Relaxed structures: P4/nmm LaOF(101) on P63mc CdS(10-10)

1 cell of LaOF(101) on 1 of CdS(10-10), with [010] along [1-210]; the film is strained by +2.2% and −4.5% in the plane and +1.4% along its normal. The learned potential PET-MAD placed the film on the substrate, for up to three pairs of terminations. DFT then relaxed up to 6 Å on each side of the interface, with the rest of the substrate held and the rest of the film rigid, and the same atoms of each slab alone.

The interface (12 Cd, 12 F, 12 La, 12 O and 12 S atoms), relaxed in r2SCAN+rVV10:
60
Lattice="4.1492 0 0 0 6.7608 0 0 0 53.76" pbc="T T F"
S 2.075 4.019 6.963
Cd 2.078 6.305 7.715
Cd 0 3.365 8.203
S 0.002 0.775 8.351
S 0 4.176 10.668
Cd 0 6.713 10.771
S 2.075 0.842 11.895
Cd 2.075 3.383 11.895
Cd 2.075 0.003 14.29
S 2.075 4.223 14.29
S 0 0.842 15.488
Cd 0 3.383 15.488
Cd 0 0.003 17.884
S 0 4.223 17.884
S 2.075 0.842 19.081
Cd 2.075 3.383 19.081
Cd 2.075 0.003 21.477
S 2.075 4.223 21.477
S 0 0.835 22.652
Cd 0 3.374 22.657
Cd 4.145 6.757 25.044
S 4.145 4.18 25.079
Cd 2.07 3.134 26.042
S 2.071 0.635 26.278
O 2.068 3.634 28.213
F 4.143 0.185 28.696
La 4.143 4.584 29
La 2.068 1.453 29.285
O 4.143 2.543 29.995
F 2.068 5.742 30.059
F 4.142 4.813 31.609
O 2.068 1.416 31.656
La 4.142 2.4 32.377
La 2.068 6.042 32.633
O 4.143 0.263 33.351
F 2.066 3.641 33.377
F 4.141 2.587 35.006
O 2.067 5.965 35.032
La 4.143 0.166 35.748
La 2.067 3.839 36.003
F 2.066 1.417 36.749
O 4.143 4.8 36.722
F 4.141 0.363 38.378
O 2.067 3.741 38.403
La 4.143 4.703 39.119
La 2.067 1.615 39.375
O 4.143 2.576 40.093
F 2.066 5.954 40.12
F 4.141 4.9 41.749
O 2.067 1.517 41.774
La 4.139 2.486 42.492
La 2.066 6.152 42.753
O 4.142 0.351 43.474
F 2.069 3.74 43.529
F 4.141 2.713 45.062
O 2.067 6.082 45.12
La 4.14 0.287 45.855
La 2.069 3.991 46.108
F 2.069 1.602 46.8
O 4.141 4.921 46.786

The strained slab of P4/nmm LaOF(101) alone (12 F, 12 La and 12 O atoms), relaxed in r2SCAN+rVV10:
36
Lattice="4.1492 0 0 0 6.7608 0 0 0 32" pbc="T T F"
F 4.138 0.154 6.764
O 2.064 3.609 6.801
La 4.136 4.538 7.469
La 2.063 1.472 7.713
O 4.138 2.439 8.438
F 2.064 5.813 8.5
F 4.138 4.784 10.031
O 2.063 1.409 10.095
La 4.138 2.377 10.817
La 2.064 6.031 11.068
O 4.139 0.245 11.788
F 2.062 3.623 11.815
F 4.137 2.569 13.444
O 2.063 5.947 13.469
La 4.139 0.148 14.185
La 2.063 3.821 14.441
F 2.062 1.399 15.187
O 4.139 4.782 15.16
F 4.137 0.345 16.815
O 2.063 3.723 16.84
La 4.139 4.685 17.557
La 2.063 1.597 17.812
O 4.139 2.558 18.531
F 2.062 5.936 18.558
O 2.063 1.499 20.212
F 4.137 4.882 20.187
La 4.135 2.468 20.93
La 2.062 6.134 21.191
O 4.138 0.333 21.911
F 2.065 3.721 21.967
F 4.137 2.694 23.499
O 2.062 6.064 23.557
La 4.136 0.268 24.293
La 2.065 3.972 24.545
F 2.065 1.584 25.238
O 4.137 4.903 25.224
